Relaxed crystal structures

La3VO6 (Cmc21), relaxed in r2SCAN+U+rVV10:
{"group": "Cmc2_1", "cell": {"a": 9.378, "b": 11.787, "c": 5.732}, "sites": [["La", "4a", 0, 0.1054, 0], ["La", "8b", 0.1942, 0.3931, 0.0368], ["V", "4a", 0, 0.3078, 0.5731], ["O", "4a", 0, 0.2851, 0.2437], ["O", "4a", 0, 0.4543, 0.714], ["O", "8b", 0.1523, 0.2396, 0.7422], ["O", "8b", 0.1592, 0.012, 0.271]]}

Ag3V4O12 (P1), relaxed in r2SCAN+U+rVV10:
{"group": "P1", "cell": {"a": 7.086, "b": 8.468, "c": 8.747, "alpha": 75.81, "beta": 81.57, "gamma": 69.12}, "sites": [["Ag", "1a", 0, 0, 0], ["Ag", "1a", -0.0214, 0.1563, 0.5766], ["Ag", "1a", 0.3545, 0.2541, 0.1757], ["Ag", "1a", 0.4338, 0.6221, 0.0831], ["Ag", "1a", 0.5098, 0.9955, 0.9781], ["Ag", "1a", 0.9262, 0.621, 0.0864], ["V", "1a", 0.1106, 0.5488, 0.4497], ["V", "1a", 0.1287, 0.3525, 0.8245], ["V", "1a", 0.2348, 0.8946, 0.3429], ["V", "1a", 0.2539, 0.6918, 0.7183], ["V", "1a", 0.6112, 0.5532, 0.4435], ["V", "1a", 0.6276, 0.3531, 0.8221], ["V", "1a", 0.73, 0.9012, 0.3477], ["V", "1a", 0.7533, 0.6953, 0.7148], ["O", "1a", 0.0369, 0.6246, 0.6941], ["O", "1a", 0.088, 0.3837, 0.0138], ["O", "1a", 0.1594, 0.1057, 0.322], ["O", "1a", 0.1897, 0.8891, 0.6035], ["O", "1a", 0.2051, 0.7242, 0.9027], ["O", "1a", 0.1542, 0.5226, 0.2616], ["O", "1a", 0.168, 0.3516, 0.5596], ["O", "1a", 0.2096, 0.1379, 0.8523], ["O", "1a", 0.2818, 0.8709, 0.1462], ["O", "1a", 0.3279, 0.6183, 0.4685], ["O", "1a", 0.3618, 0.411, 0.7738], ["O", "1a", 0.5055, 0.827, 0.3837], ["O", "1a", 0.5349, 0.6255, 0.6993], ["O", "1a", 0.5694, 0.3792, 0.0119], ["O", "1a", 0.6294, 0.1091, 0.315], ["O", "1a", 0.6921, 0.8881, 0.5979], ["O", "1a", 0.7092, 0.7297, 0.9005], ["O", "1a", 0.6595, 0.521, 0.2609], ["O", "1a", 0.6799, 0.3564, 0.5621], ["O", "1a", 0.7306, 0.1379, 0.8461], ["O", "1a", 0.7837, 0.8677, 0.15], ["O", "1a", 0.8301, 0.6173, 0.4709], ["O", "1a", 0.8596, 0.4159, 0.7833], ["O", "1a", 1.0017, 0.8388, 0.3823]]}

In2V2O7 (Fd-3m), relaxed in r2SCAN+U+rVV10:
{"group": "Fd-3m", "origin": 2, "cell": {"a": 9.82}, "sites": [["In", "16c", 0, 0, 0], ["V", "16d", 0.5, 0.5, 0.5], ["O", "8a", 0.125, 0.125, 0.125], ["O", "48f", 0.4175, 0.125, 0.125]]}
